Relaxed point defects in TiSn3O8 (Immm)

Each is one defect in a periodic cell, named by the atoms that it adds and removes. Nearby atoms may have rearranged, and its site needn't be the most stable one. Unless it was free, the lattice is the bulk crystal's, which may come from another functional.

O in place of one Sn atom (O65Sn23Ti8, charge -4), loosely relaxed in r2SCAN:
96
Lattice="6.291 6.6691 -6.6816 6.291 6.6691 6.6816 6.291 -6.6691 -6.6816" pbc="T T T"
O 9.447 -1.308 -10
Sn 11.011 -0.003 -10.029
O 12.583 1.306 -10.043
Sn 12.614 3.333 -10.014
Ti 9.374 -3.329 -9.908
O 10.959 3.328 -8.749
O 14.199 3.33 -8.696
O 8.403 -4.072 -8.521
O 7.799 0.068 -7.973
O 11.121 0.068 -7.966
Ti 6.32 -6.563 -6.675
O 9.5 -1.963 -6.723
Ti 6.315 -0.113 -6.673
Sn 9.436 -0.036 -6.682
O 6.294 2.003 -6.651
O 9.438 2.01 -6.679
Sn 7.842 3.326 -6.669
Sn 11.013 3.321 -6.694
Sn 14.157 3.324 -6.669
O 9.442 4.635 -6.68
O 6.298 4.662 -6.674
O 12.584 4.654 -6.66
Sn 9.444 6.672 -6.657
Sn 15.741 6.663 -6.676
O 12.583 1.993 -6.644
O 15.717 4.639 -6.637
O 7.812 0.041 -5.386
O 11.113 0.047 -5.381
O 7.791 6.594 -5.381
O 11.142 6.566 -5.383
O 17.342 6.61 -5.384
O 14.102 6.67 -5.397
O 4.664 -3.336 -4.599
O 4.645 3.34 -4.6
O 7.934 3.34 -4.595
O 10.895 3.335 -4.633
O 14.194 3.31 -4.59
O 7.948 -3.306 -4.523
Ti 9.384 -3.325 -3.496
O 9.454 -1.312 -3.35
Sn 4.743 -0.01 -3.357
Sn 6.262 3.33 -3.363
Sn 12.506 3.369 -3.403
O 12.551 5.404 -3.363
O 9.431 8.003 -3.351
O 12.597 8.008 -3.366
O 15.737 8.02 -3.355
O 3.16 -1.353 -3.341
O 6.306 -1.309 -3.346
Sn 7.892 -0.005 -3.339
Sn 11.021 0.004 -3.321
O 6.324 1.304 -3.316
O 12.587 1.34 -3.295
O 9.449 1.354 -3.316
Ti 9.4 3.348 -3.29
O 9.442 5.336 -3.321
O 6.303 5.358 -3.299
Sn 7.873 6.675 -3.339
Sn 11.003 6.716 -3.325
Sn 14.161 6.678 -3.33
Sn 12.565 10.032 -3.273
O 4.697 3.307 -2.063
O 7.913 3.336 -2.055
O 10.908 3.349 -2.069
O 14.246 10.002 -2.058
O 13.964 3.833 -2.032
O 10.951 10.008 -2.031
O 1.538 -0.059 -1.28
O 11.044 -0.067 -1.287
O 4.814 -0.04 -1.287
O 7.812 -0.011 -1.271
O 7.81 6.676 -1.27
O 11.042 6.735 -1.291
Ti 6.275 0.02 0.017
O 12.435 1.871 -0.009
O 6.287 1.99 0.019
O 9.435 2.033 0.012
Sn 4.592 3.324 0.007
Sn 7.838 3.333 0.023
Sn 11.081 3.332 0.007
O 9.432 4.633 0.012
O 6.277 4.669 0.001
O 12.424 4.798 0.025
Ti 6.279 6.636 0.007
Sn 9.451 6.67 0.014
O 9.432 8.691 0.03
Sn 11.028 10.003 0.015
O 3.29 1.902 0.297
O 7.799 6.658 1.284
O 11.064 6.708 1.287
O 7.923 3.347 2.089
O 4.7 3.401 2.1
O 9.501 7.952 3.214
Ti 9.439 3.344 3.321
O 6.327 5.389 3.342
Sn 7.898 6.707 3.356

O in place of one Sn atom (O65Sn23Ti8, charge -1, atomic moments summing to 0.9 μB), loosely relaxed in r2SCAN:
96
Lattice="6.291 6.6691 -6.6816 6.291 6.6691 6.6816 6.291 -6.6691 -6.6816" pbc="T T T"
O 12.461 1.443 -10.058
Sn 10.92 -0.039 -10.039
Ti 15.588 3.346 -9.995
Ti 9.411 3.321 -9.837
O 14.377 3.317 -8.7
O 10.659 3.335 -8.626
O 7.783 -0.003 -7.965
O 11.069 0.037 -7.989
Sn 7.877 -3.329 -6.731
O 9.451 -2.007 -6.746
Sn 9.423 0.009 -6.7
Ti 12.568 0.012 -6.68
O 6.284 1.995 -6.654
O 12.563 1.999 -6.675
Sn 11 3.348 -6.653
Sn 14.138 3.333 -6.71
O 6.28 4.68 -6.656
Sn 9.433 6.677 -6.66
Sn 15.716 6.666 -6.66
Ti 6.286 0.004 -6.646
O 9.406 2.022 -6.588
Sn 7.841 3.336 -6.645
O 9.4 4.661 -6.577
O 12.573 4.67 -6.647
O 15.728 4.651 -6.625
O 7.788 -0.013 -5.427
O 11.075 0.002 -5.428
O 7.769 6.722 -5.396
O 11.076 6.682 -5.399
O 14.07 6.678 -5.4
O 17.369 6.683 -5.402
O 8.111 -3.347 -4.73
O 10.938 3.31 -4.604
O 14.224 3.298 -4.634
O 4.663 3.362 -4.61
O 7.899 3.366 -4.582
O 4.82 -3.667 -4.543
O 6.032 -3.842 -3.868
Sn 10.986 0 -3.351
Sn 12.59 3.317 -3.368
O 15.676 5.304 -3.36
Sn 7.9 6.673 -3.354
O 9.436 7.98 -3.351
O 6.284 -1.32 -3.331
O 9.449 -1.317 -3.349
Sn 4.757 -0.072 -3.334
Sn 7.82 -0.077 -3.335
O 3.171 1.3 -3.343
O 6.292 1.344 -3.321
O 9.397 1.33 -3.344
O 12.585 1.294 -3.347
Ti 9.412 3.3 -3.347
Sn 6.287 3.352 -3.294
O 9.435 5.313 -3.35
O 12.562 5.334 -3.348
O 6.283 5.433 -3.331
Sn 10.996 6.662 -3.34
Sn 14.116 6.66 -3.343
O 12.56 7.965 -3.317
O 15.683 7.98 -3.347
O 10.941 3.313 -2.093
O 14.217 3.317 -2.097
O 4.642 3.373 -2.064
O 10.963 10.006 -2.056
O 7.952 3.373 -2.025
O 14.16 10.006 -2.025
O 1.511 -0.039 -1.279
O 4.766 -0.025 -1.254
O 11.064 0.012 -1.269
O 11.064 6.643 -1.28
O 7.794 6.698 -1.305
O 7.808 0.008 -1.249
O 3.16 2.02 -0.082
O 12.604 1.982 -0.062
Sn 11.052 3.308 -0.075
Ti 6.282 -0.002 -0.024
O 6.297 1.997 -0.04
Sn 4.731 3.339 0.015
O 6.301 4.693 -0.034
O 12.576 4.652 -0.009
Sn 9.441 6.666 -0.011
Sn 11 9.998 -0.023
O 9.464 2.033 0.05
Sn 7.863 3.336 0.057
O 9.489 4.622 0.101
O 9.436 8.682 0.056
O 7.79 6.663 1.248
O 11.08 6.676 1.259
O 4.665 3.335 2.04
O 7.878 3.319 2.086
Sn 6.241 3.331 3.322
O 9.437 5.296 3.263
O 6.284 5.374 3.344
Sn 7.882 6.642 3.32
Ti 9.446 9.955 3.303
Ti 6.284 6.652 6.642

O in place of one Sn atom (O65Sn23Ti8, charge -3, atomic moments summing to 0.9 μB), loosely relaxed in r2SCAN:
96
Lattice="6.291 6.6691 -6.6816 6.291 6.6691 6.6816 6.291 -6.6691 -6.6816" pbc="T T T"
O 9.45 -1.322 -9.994
Sn 11.017 -0.002 -10.027
O 9.448 1.342 -10.035
O 12.586 1.306 -10.046
Sn 12.609 3.334 -10.017
Ti 9.44 -3.327 -9.929
O 10.957 3.328 -8.748
O 14.19 3.339 -8.686
O 8.45 -4.131 -8.407
O 7.799 0.058 -7.974
O 11.124 0.068 -7.966
Ti 6.308 -6.564 -6.674
O 9.503 -1.958 -6.719
Ti 6.313 -0.115 -6.674
Sn 9.436 -0.027 -6.679
O 9.434 2.012 -6.684
Sn 7.831 3.319 -6.673
Sn 11.008 3.322 -6.697
Sn 14.151 3.34 -6.656
O 9.435 4.627 -6.681
O 6.293 4.661 -6.653
Sn 9.431 6.654 -6.676
Sn 15.739 6.67 -6.675
O 6.281 2.002 -6.641
O 12.586 2.007 -6.629
O 15.714 4.645 -6.627
O 12.571 4.673 -6.631
O 7.809 0.046 -5.388
O 11.115 0.054 -5.381
O 7.809 6.618 -5.39
O 11.091 6.641 -5.393
O 17.341 6.614 -5.383
O 14.092 6.679 -5.397
O 4.659 -3.337 -4.6
O 7.941 3.334 -4.599
O 10.892 3.33 -4.635
O 14.207 3.319 -4.555
O 4.628 3.351 -4.58
O 7.952 -3.318 -4.52
Ti 9.371 -3.323 -3.471
O 9.45 -1.313 -3.352
Sn 4.735 -0.01 -3.359
Sn 6.285 3.332 -3.364
Sn 12.503 3.353 -3.406
O 12.567 5.377 -3.35
O 9.433 8.002 -3.362
O 12.594 7.99 -3.365
O 3.161 -1.355 -3.34
O 6.302 -1.307 -3.342
Sn 7.885 -0.003 -3.345
Sn 11.017 0.003 -3.321
O 6.311 1.31 -3.317
O 12.6 1.333 -3.283
O 9.446 1.352 -3.309
Ti 9.402 3.343 -3.292
O 9.443 5.332 -3.321
O 6.307 5.356 -3.311
Sn 7.876 6.677 -3.342
Sn 11.001 6.702 -3.323
Sn 14.166 6.676 -3.33
Sn 12.562 10.016 -3.281
O 4.704 3.32 -2.062
O 7.917 3.336 -2.053
O 10.925 3.344 -2.073
O 14.237 9.997 -2.061
O 14.042 3.732 -1.987
O 10.95 10.009 -2.037
O 1.533 -0.07 -1.29
O 11.043 -0.073 -1.286
O 4.802 -0.032 -1.286
O 7.799 -0.002 -1.269
O 7.81 6.688 -1.273
O 11.042 6.74 -1.291
Ti 6.28 0.033 0.007
O 12.439 1.871 -0.016
O 6.277 2.007 0.012
O 9.439 2.034 0.007
Sn 7.852 3.338 0.024
Sn 11.084 3.336 0.008
Sn 4.635 3.377 0.016
O 9.439 4.637 0.006
O 6.296 4.682 0.004
O 12.436 4.793 0.01
Ti 6.282 6.658 0.006
Sn 9.451 6.675 0.01
O 9.428 8.703 0.045
Sn 11.026 10.007 0.006
O 3.224 1.961 0.111
O 7.801 6.661 1.281
O 11.058 6.707 1.289
O 4.682 3.348 2.088
O 7.922 3.339 2.088
O 9.476 7.969 3.22
Ti 9.439 3.334 3.324
O 6.312 5.374 3.326
Sn 7.892 6.673 3.343

O in place of one Sn atom (O65Sn23Ti8, charge -5, atomic moments summing to 0.9 μB), loosely relaxed in r2SCAN:
96
Lattice="6.291 6.6691 -6.6816 6.291 6.6691 6.6816 6.291 -6.6691 -6.6816" pbc="T T T"
O 9.467 1.336 -10.055
O 12.589 1.293 -10.074
Sn 11.026 -0.034 -10.036
O 9.45 -1.327 -9.946
O 10.97 3.335 -8.753
O 14.186 3.336 -8.715
O 11.139 0.049 -7.978
O 7.83 0.078 -7.971
O 6.874 -3.36 -6.797
O 9.531 -1.953 -6.678
Sn 9.462 -0.031 -6.686
Ti 6.333 0.085 -6.667
O 9.476 2.017 -6.695
O 12.582 1.985 -6.696
O 6.309 2.064 -6.695
Sn 7.893 3.33 -6.688
Sn 11.041 3.332 -6.687
Sn 14.146 3.331 -6.694
O 6.312 4.6 -6.688
O 9.475 4.646 -6.688
O 15.696 4.632 -6.7
O 12.583 4.678 -6.688
Ti 6.333 6.575 -6.674
Sn 15.783 6.663 -6.681
O 7.848 0.119 -5.388
O 11.14 0.057 -5.392
O 7.844 6.562 -5.39
O 11.14 6.61 -5.393
O 14.115 6.655 -5.403
O 17.288 6.346 -5.341
O 14.188 3.324 -4.679
O 4.659 -3.346 -4.595
O 4.687 3.331 -4.645
O 7.977 3.328 -4.625
O 10.973 3.328 -4.621
O 7.982 -3.34 -4.495
Ti 9.409 -3.338 -3.492
Sn 6.327 -3.336 -3.357
O 6.298 -1.296 -3.396
O 9.448 -1.329 -3.423
Sn 4.735 0.028 -3.355
Sn 7.898 -0.008 -3.35
Sn 6.303 3.332 -3.4
Sn 7.898 6.674 -3.352
O 9.451 7.99 -3.411
O 12.629 7.981 -3.384
Sn 11.026 -0.032 -3.334
O 3.158 1.321 -3.257
O 6.341 1.315 -3.293
O 9.472 1.339 -3.306
O 12.588 1.295 -3.286
Ti 9.472 3.332 -3.302
Sn 12.624 3.331 -3.338
O 6.342 5.349 -3.298
O 9.469 5.325 -3.317
O 12.59 5.367 -3.296
Sn 11.027 6.691 -3.335
Sn 14.188 6.655 -3.331
Sn 12.588 10 -3.296
Ti 3.142 3.331 -3.227
O 14.297 3.341 -2.241
O 4.727 3.334 -2.084
O 7.948 3.334 -2.084
O 10.952 3.341 -2.09
O 10.971 10.002 -2.058
O 14.264 10.002 -2.07
O 11.016 -0.265 -1.339
O 1.542 -0.094 -1.291
O 4.849 -0.061 -1.296
O 7.827 -0.015 -1.281
O 7.827 6.674 -1.282
O 11.024 6.89 -1.334
Sn 3.171 0.024 -0.005
Ti 6.311 0.018 -0.003
O 3.243 1.946 -0.005
O 6.307 1.994 -0.005
O 9.448 2.034 -0.006
Sn 4.62 3.332 -0.009
Sn 7.871 3.332 -0.006
Sn 11.168 3.336 0
O 9.451 4.632 -0.001
O 6.307 4.669 -0.002
Ti 6.309 6.646 -0.004
Sn 9.489 6.672 0.002
O 9.408 8.7 -0.035
Sn 10.993 10.003 -0.009
O 12.056 1.503 0.092
O 12.081 5.152 0.159
O 7.823 6.683 1.279
O 10.992 7.001 1.341
O 4.718 3.329 2.07
O 7.944 3.329 2.074
Ti 9.469 3.33 3.294
O 6.339 5.35 3.29
O 9.469 5.326 3.3
Sn 7.897 6.676 3.35

Ti in place of one O atom (O63Sn24Ti9, charge +2), loosely relaxed in r2SCAN:
96
Lattice="6.291 6.6691 -6.6816 6.291 6.6691 6.6816 6.291 -6.6691 -6.6816" pbc="T T T"
Ti 12.581 1.819 -11.478
Sn 11.04 -0.081 -9.961
O 9.456 1.308 -10.019
Sn 12.583 3.374 -9.444
O 10.694 3.468 -8.644
O 14.471 3.47 -8.643
O 7.822 -0.022 -7.947
O 11.081 0.014 -7.929
Sn 7.903 -3.235 -6.776
O 12.582 2.069 -6.824
O 12.582 4.671 -6.79
Ti 12.583 0.021 -6.689
O 9.445 2.036 -6.651
Sn 7.872 3.308 -6.692
O 6.291 4.664 -6.673
O 9.475 -1.989 -6.623
Sn 9.432 0.03 -6.649
Sn 10.98 3.386 -6.594
Sn 14.185 3.387 -6.594
O 9.373 4.694 -6.538
O 15.792 4.695 -6.536
O 7.772 0.015 -5.401
O 11.1 0.063 -5.415
O 11.089 6.679 -5.401
O 14.076 6.68 -5.401
O 7.662 6.898 -5.421
O 17.503 6.901 -5.416
O 4.754 -3.618 -4.697
O 7.828 -3.619 -4.696
O 4.667 3.264 -4.623
O 7.915 3.265 -4.624
O 10.962 3.305 -4.588
O 14.201 3.303 -4.587
O 9.431 -1.375 -3.489
Sn 10.999 -0.028 -3.385
Ti 3.19 3.293 -3.361
Ti 9.391 3.295 -3.363
O 9.403 5.318 -3.396
O 15.757 5.316 -3.396
Ti 9.469 9.952 -3.352
Ti 15.696 9.952 -3.353
O 6.291 -1.357 -3.305
Sn 4.707 -0.047 -3.334
Sn 7.875 -0.046 -3.333
O 6.291 1.247 -3.29
O 3.147 1.308 -3.33
O 9.435 1.309 -3.33
O 12.582 1.285 -3.263
Sn 6.291 3.238 -3.326
Sn 12.582 3.314 -3.316
O 6.291 5.234 -3.345
O 12.582 5.34 -3.342
Sn 7.83 6.596 -3.28
Sn 10.998 6.642 -3.334
Sn 14.164 6.643 -3.334
O 9.42 7.98 -3.336
O 12.582 7.951 -3.298
Sn 12.582 9.972 -3.346
O 4.631 3.326 -2.063
O 7.95 3.325 -2.063
O 10.92 3.369 -2.099
O 14.244 3.366 -2.099
O 10.944 10.008 -2.072
O 14.22 10.007 -2.072
O 1.552 -0.059 -1.297
O 11.032 -0.058 -1.295
O 4.759 -0.028 -1.263
O 7.824 -0.028 -1.263
O 11.052 6.646 -1.265
O 7.793 6.683 -1.247
O 6.291 1.994 -0.056
O 12.582 2.047 -0.092
Sn 10.971 3.435 -0.096
Sn 3.146 0.047 0.047
Ti 6.291 0.032 -0.038
Sn 9.437 0.047 0.047
O 3.146 2.056 -0.048
O 9.437 2.056 -0.049
Sn 4.741 3.341 0.002
Sn 7.841 3.341 0.001
O 6.291 4.691 -0.007
O 12.582 4.692 -0.013
Sn 9.441 6.699 0.032
Ti 12.582 6.694 -0.003
O 9.428 8.705 0.03
O 12.582 8.677 -0.046
Sn 11.001 9.977 -0.009
O 9.397 4.68 0.058
O 7.774 6.732 1.267
O 11.101 6.684 1.281
O 4.684 3.291 2.055
O 7.899 3.289 2.054
O 9.442 5.293 3.192
Sn 7.874 6.641 3.296
O 6.291 5.34 3.372
Ti 6.293 6.514 6.442

Ti in place of one O atom (O63Sn24Ti9, charge +4), loosely relaxed in r2SCAN:
96
Lattice="6.291 6.6691 -6.6816 6.291 6.6691 6.6816 6.291 -6.6691 -6.6816" pbc="T T T"
Sn 11.071 -0.027 -10.065
O 9.477 1.329 -10.035
O 12.55 1.384 -9.984
Sn 12.516 3.404 -9.855
O 14.234 3.428 -8.723
O 10.863 3.446 -8.641
O 11.084 -0.076 -8.032
O 7.811 0.014 -7.954
Sn 7.841 3.133 -6.848
Sn 7.85 -3.27 -6.719
O 6.273 -2.012 -6.655
Sn 9.468 -0.024 -6.714
O 9.475 2.022 -6.692
O 12.58 2.015 -6.731
Sn 14.158 3.309 -6.652
Sn 15.687 6.667 -6.658
O 6.319 -4.716 -6.635
O 9.426 -2.04 -6.606
Sn 11.026 3.333 -6.59
O 12.581 4.667 -6.596
O 15.741 4.655 -6.616
Ti 12.628 6.666 -6.631
O 6.484 4.728 -6.407
O 9.229 4.713 -6.371
O 11.07 0.019 -5.474
O 11.028 6.676 -5.456
O 17.413 6.673 -5.465
O 7.797 0.028 -5.43
O 14.082 6.688 -5.385
Ti 7.924 5.025 -4.673
O 7.851 -3.522 -4.601
O 4.66 -3.323 -4.558
O 7.906 3.195 -4.628
O 10.922 3.265 -4.551
O 14.24 3.287 -4.597
O 4.666 3.286 -4.516
Sn 7.916 7.771 -4.42
O 6.418 5.266 -3.581
O 9.344 5.266 -3.572
Sn 11.036 -0.048 -3.491
O 6.288 -1.31 -3.439
O 9.428 -1.34 -3.38
Sn 4.693 -0.024 -3.428
Sn 7.854 -0.031 -3.351
O 6.285 1.263 -3.354
Sn 12.606 3.333 -3.35
O 15.756 5.326 -3.387
O 12.566 5.352 -3.38
Sn 10.975 6.662 -3.365
O 3.128 -1.337 -3.319
O 9.45 1.282 -3.302
O 12.575 1.302 -3.26
Ti 15.694 3.349 -3.326
Sn 14.17 6.671 -3.32
O 12.571 7.974 -3.346
O 9.528 8.116 -3.265
O 3.151 1.331 -3.242
Ti 9.554 3.13 -3.145
Sn 6.192 3.223 -3.128
Ti 9.569 10.103 -3.096
O 7.938 3.294 -2.075
O 14.212 3.359 -2.055
O 14.216 10.012 -2.118
O 4.577 3.337 -1.951
O 10.986 3.32 -2.001
O 11.038 10.137 -1.956
O 4.886 -0.072 -1.366
O 11.006 -0.071 -1.363
O 7.79 -0.031 -1.279
O 7.78 6.646 -1.293
O 11.066 6.595 -1.326
O 1.498 -0.011 -1.221
Sn 3.268 0.016 -0.255
Ti 12.423 0.033 -0.261
Ti 6.386 6.666 -0.19
Sn 9.413 6.675 -0.083
O 6.28 1.989 0.005
O 9.45 2.012 -0.028
Sn 7.859 3.343 0.014
O 6.296 4.647 -0.002
O 9.442 4.631 -0.006
Ti 12.566 6.632 0.008
O 9.469 8.715 -0.033
O 12.513 8.66 -0.028
O 3.087 1.991 0.137
Sn 4.722 3.344 0.105
Sn 11.005 3.337 0.089
Sn 11.022 10.034 0.141
O 7.825 6.706 1.248
O 11.063 6.677 1.216
O 7.96 3.311 2.059
O 4.643 3.385 2.14
Sn 6.317 3.322 3.295
Ti 9.45 3.304 3.299
Sn 7.877 6.681 3.258
O 6.323 5.352 3.362

Ti in place of one O atom (O63Sn24Ti9, charge +6), loosely relaxed in r2SCAN:
96
Lattice="6.291 6.6691 -6.6816 6.291 6.6691 6.6816 6.291 -6.6691 -6.6816" pbc="T T T"
O 12.582 1.255 -10.128
Sn 10.982 0 -10.05
Sn 12.524 3.281 -9.983
O 10.879 3.267 -8.773
O 14.194 3.31 -8.755
Ti 7.852 -4.875 -8.072
O 11.09 0.032 -8.025
O 7.749 -0.078 -7.9
O 9.606 -1.945 -6.823
Sn 9.469 0.098 -6.78
O 6.29 2.014 -6.66
O 9.382 2.046 -6.714
O 12.578 1.961 -6.724
Sn 11.014 3.28 -6.717
Sn 14.113 3.306 -6.695
Sn 7.842 3.361 -6.734
O 9.446 4.593 -6.693
O 12.549 4.645 -6.664
O 15.719 4.648 -6.712
Ti 12.553 6.639 -6.697
Sn 9.534 6.553 -6.6
Sn 15.535 6.629 -6.512
Ti 6.408 6.518 -6.354
Sn 7.83 -2.367 -6.203
O 11.078 0.062 -5.495
O 17.316 6.66 -5.531
O 7.854 -0.347 -5.429
O 11.088 6.708 -5.369
O 7.893 6.593 -5.341
O 13.956 6.637 -5.317
O 4.648 -3.472 -4.669
O 10.89 3.222 -4.662
O 7.907 3.319 -4.659
O 7.895 -3.394 -4.564
O 4.612 3.264 -4.649
O 14.188 3.303 -4.592
Sn 10.966 0.03 -3.533
Ti 15.769 3.417 -3.468
O 6.245 5.331 -3.473
O 6.251 -1.357 -3.357
O 6.298 1.264 -3.382
Sn 6.291 3.291 -3.357
Ti 9.383 3.338 -3.352
Sn 12.482 3.373 -3.443
O 15.704 5.322 -3.397
O 15.678 7.95 -3.386
Ti 15.709 9.932 -3.384
O 9.484 -1.356 -3.254
Sn 7.853 -0.081 -3.291
Sn 4.693 -0.001 -3.305
O 9.411 1.278 -3.297
O 9.434 5.301 -3.343
O 12.517 5.357 -3.303
Sn 7.856 6.612 -3.26
Sn 14.093 6.645 -3.272
Sn 10.967 6.671 -3.328
O 9.39 7.975 -3.312
O 12.543 7.958 -3.259
Ti 9.448 9.929 -3.243
O 12.642 1.272 -3.068
O 2.88 1.332 -3.02
O 4.615 3.265 -2.118
O 7.91 3.328 -2.092
O 10.911 3.27 -2.104
O 10.936 9.937 -2.07
O 14.186 10.025 -2.114
O 14.102 3.501 -1.986
O 4.768 -0.009 -1.265
O 7.794 6.615 -1.256
O 1.504 -0.15 -1.226
O 7.758 -0.061 -1.235
O 11.02 6.728 -1.249
O 12.601 1.785 -0.245
O 2.96 1.971 -0.165
O 9.403 1.928 -0.09
Sn 10.969 3.223 -0.052
Sn 4.711 3.257 -0.051
Ti 6.278 6.621 -0.095
O 6.28 1.963 -0.034
Sn 7.829 3.326 -0.031
O 9.426 4.595 -0.011
O 6.244 4.651 -0.045
O 12.317 4.728 -0.034
Sn 9.392 6.618 0.047
Ti 12.417 6.803 -0.042
O 9.386 8.665 0.007
Sn 10.957 9.955 -0.034
O 12.505 11.352 -0.049
O 7.734 6.631 1.268
O 11.009 6.78 1.319
O 4.572 3.265 2.014
O 7.889 3.353 2.034
Sn 7.827 6.411 3.245
Sn 6.247 3.28 3.276
O 9.477 5.293 3.284
O 6.146 5.332 3.431

Ti in place of one O atom (O63Sn24Ti9, charge +3, atomic moments summing to 0.9 μB), loosely relaxed in r2SCAN:
96
Lattice="6.291 6.6691 -6.6816 6.291 6.6691 6.6816 6.291 -6.6691 -6.6816" pbc="T T T"
Ti 12.579 1.773 -11.578
Sn 10.986 -0.096 -9.952
O 9.451 1.31 -10.028
Sn 12.584 3.343 -9.493
O 10.747 3.44 -8.661
O 14.419 3.442 -8.66
O 7.821 -0.021 -7.946
O 11.074 0.014 -7.937
O 12.582 2.068 -6.851
Sn 7.903 -3.223 -6.78
O 12.582 4.68 -6.774
Ti 6.291 0.032 -6.683
Ti 12.583 0.021 -6.682
O 9.45 2.041 -6.653
Sn 7.876 3.306 -6.677
O 6.292 4.659 -6.681
O 9.475 -1.985 -6.607
Sn 9.427 0.035 -6.648
Sn 10.989 3.39 -6.598
Sn 14.176 3.391 -6.597
O 9.379 4.693 -6.552
Sn 9.447 6.718 -6.63
Sn 15.718 6.718 -6.63
O 15.786 4.694 -6.549
O 7.771 0.017 -5.397
O 11.104 0.066 -5.419
O 11.091 6.689 -5.398
O 14.074 6.69 -5.398
O 7.65 6.899 -5.394
O 17.515 6.902 -5.387
O 4.805 -3.628 -4.68
O 7.775 -3.629 -4.679
O 4.677 3.286 -4.614
O 7.905 3.287 -4.614
O 10.964 3.289 -4.591
O 14.2 3.287 -4.59
O 9.428 -1.381 -3.476
Sn 10.994 -0.028 -3.387
Ti 3.178 3.28 -3.365
Ti 9.402 3.283 -3.366
O 9.431 5.31 -3.403
O 15.728 5.307 -3.404
O 6.292 -1.379 -3.308
Sn 4.714 -0.048 -3.33
Sn 7.869 -0.047 -3.33
O 3.149 1.304 -3.329
O 6.291 1.255 -3.289
O 9.434 1.306 -3.329
O 12.582 1.275 -3.254
Sn 6.291 3.266 -3.315
Sn 12.582 3.309 -3.318
O 6.291 5.305 -3.343
O 12.582 5.333 -3.342
Sn 7.883 6.582 -3.273
Sn 11.014 6.641 -3.334
Sn 14.149 6.642 -3.334
O 9.424 7.982 -3.345
O 12.581 7.961 -3.291
Ti 9.487 9.958 -3.342
Sn 12.583 9.975 -3.342
Ti 15.679 9.957 -3.343
O 4.635 3.349 -2.063
O 7.947 3.348 -2.063
O 10.917 3.365 -2.102
O 14.246 3.362 -2.1
O 10.931 10.008 -2.067
O 14.235 10.005 -2.068
O 1.56 -0.065 -1.287
O 11.023 -0.065 -1.285
O 4.76 -0.021 -1.263
O 7.823 -0.021 -1.263
O 11.053 6.648 -1.265
O 7.799 6.684 -1.256
O 6.291 2.003 -0.051
O 12.582 2.039 -0.145
Sn 10.97 3.447 -0.1
Ti 6.291 0.034 -0.037
O 3.135 2.061 -0.028
O 9.447 2.061 -0.029
Sn 4.737 3.342 0
Sn 7.845 3.341 -0.001
O 6.291 4.695 0.001
O 12.582 4.69 -0.011
Sn 9.446 6.704 0.033
O 9.423 8.71 0.028
O 12.582 8.681 -0.048
Sn 10.998 9.975 0.005
O 9.397 4.685 0.073
O 7.77 6.735 1.263
O 11.102 6.685 1.285
O 4.677 3.296 2.06
O 7.906 3.294 2.06
O 9.446 5.286 3.206
Sn 7.879 6.641 3.294
O 6.291 5.339 3.391
Ti 6.293 6.493 6.405

Ti in place of one O atom (O63Sn24Ti9, charge +1, atomic moments summing to 0.9 μB), loosely relaxed in r2SCAN:
96
Lattice="6.291 6.6691 -6.6816 6.291 6.6691 6.6816 6.291 -6.6691 -6.6816" pbc="T T T"
Ti 12.581 1.709 -11.439
O 9.481 -1.33 -10.07
Sn 11.052 -0.021 -9.95
Sn 12.583 3.368 -9.475
O 10.694 3.47 -8.644
O 14.471 3.47 -8.644
O 7.819 -0.026 -7.943
O 11.073 -0.004 -7.905
O 12.582 2.061 -6.813
O 12.582 4.671 -6.776
Sn 7.889 -3.262 -6.748
Ti 12.582 0.01 -6.692
O 9.446 2.028 -6.651
Sn 7.873 3.303 -6.702
O 9.464 -2 -6.62
Sn 9.428 0.019 -6.639
Sn 10.983 3.378 -6.598
Sn 14.181 3.378 -6.598
O 9.381 4.683 -6.542
O 15.784 4.684 -6.541
O 7.661 6.847 -5.486
O 17.504 6.848 -5.484
O 7.769 0.016 -5.398
O 11.097 0.063 -5.41
O 11.088 6.671 -5.405
O 14.077 6.671 -5.405
O 4.74 -3.61 -4.679
O 7.843 -3.61 -4.678
O 4.662 3.273 -4.628
O 7.92 3.274 -4.628
O 10.964 3.318 -4.585
O 14.2 3.318 -4.584
O 9.426 -1.364 -3.497
Sn 10.994 -0.02 -3.389
Ti 3.192 3.316 -3.355
Ti 9.39 3.317 -3.356
O 9.391 5.341 -3.388
Ti 9.45 9.957 -3.37
Ti 15.714 9.958 -3.371
O 6.291 -1.347 -3.302
Sn 4.709 -0.036 -3.333
Sn 7.874 -0.036 -3.333
O 3.151 1.322 -3.338
O 6.291 1.264 -3.292
O 9.431 1.323 -3.338
O 12.582 1.293 -3.266
Sn 6.291 3.26 -3.332
Sn 12.582 3.316 -3.305
O 6.291 5.241 -3.322
O 12.582 5.342 -3.337
Sn 11.002 6.646 -3.335
Sn 14.162 6.647 -3.335
Sn 7.82 6.65 -3.269
O 9.467 7.999 -3.326
O 12.582 7.954 -3.304
O 15.699 7.998 -3.327
Sn 12.582 9.982 -3.337
O 4.628 3.324 -2.059
O 7.954 3.323 -2.059
O 10.919 3.376 -2.084
O 14.245 3.374 -2.084
O 10.949 10.024 -2.072
O 14.215 10.023 -2.072
O 1.568 -0.062 -1.326
O 11.014 -0.063 -1.326
O 4.762 -0.027 -1.265
O 7.82 -0.027 -1.265
O 11.054 6.643 -1.261
O 7.801 6.665 -1.223
O 6.291 1.992 -0.054
O 12.582 2.034 -0.08
Sn 10.983 3.408 -0.067
Sn 3.143 0.034 0.034
Ti 6.291 0.027 -0.029
Sn 9.44 0.034 0.034
O 3.15 2.045 -0.043
O 9.432 2.045 -0.043
Sn 4.738 3.337 0.004
Sn 7.845 3.337 0.004
O 6.292 4.685 -0.007
O 12.582 4.69 -0.011
Sn 9.446 6.688 0.042
Ti 12.582 6.683 -0.01
O 9.427 8.697 0.031
O 12.582 8.67 -0.041
Sn 11 9.972 -0.02
O 12.582 11.321 -0.013
O 9.409 4.669 0.06
O 7.777 6.732 1.272
O 11.103 6.685 1.284
O 4.69 3.306 2.052
O 7.893 3.306 2.052
O 9.447 5.305 3.185
Sn 7.879 6.649 3.292
O 6.291 5.352 3.359
Ti 6.291 6.506 6.42
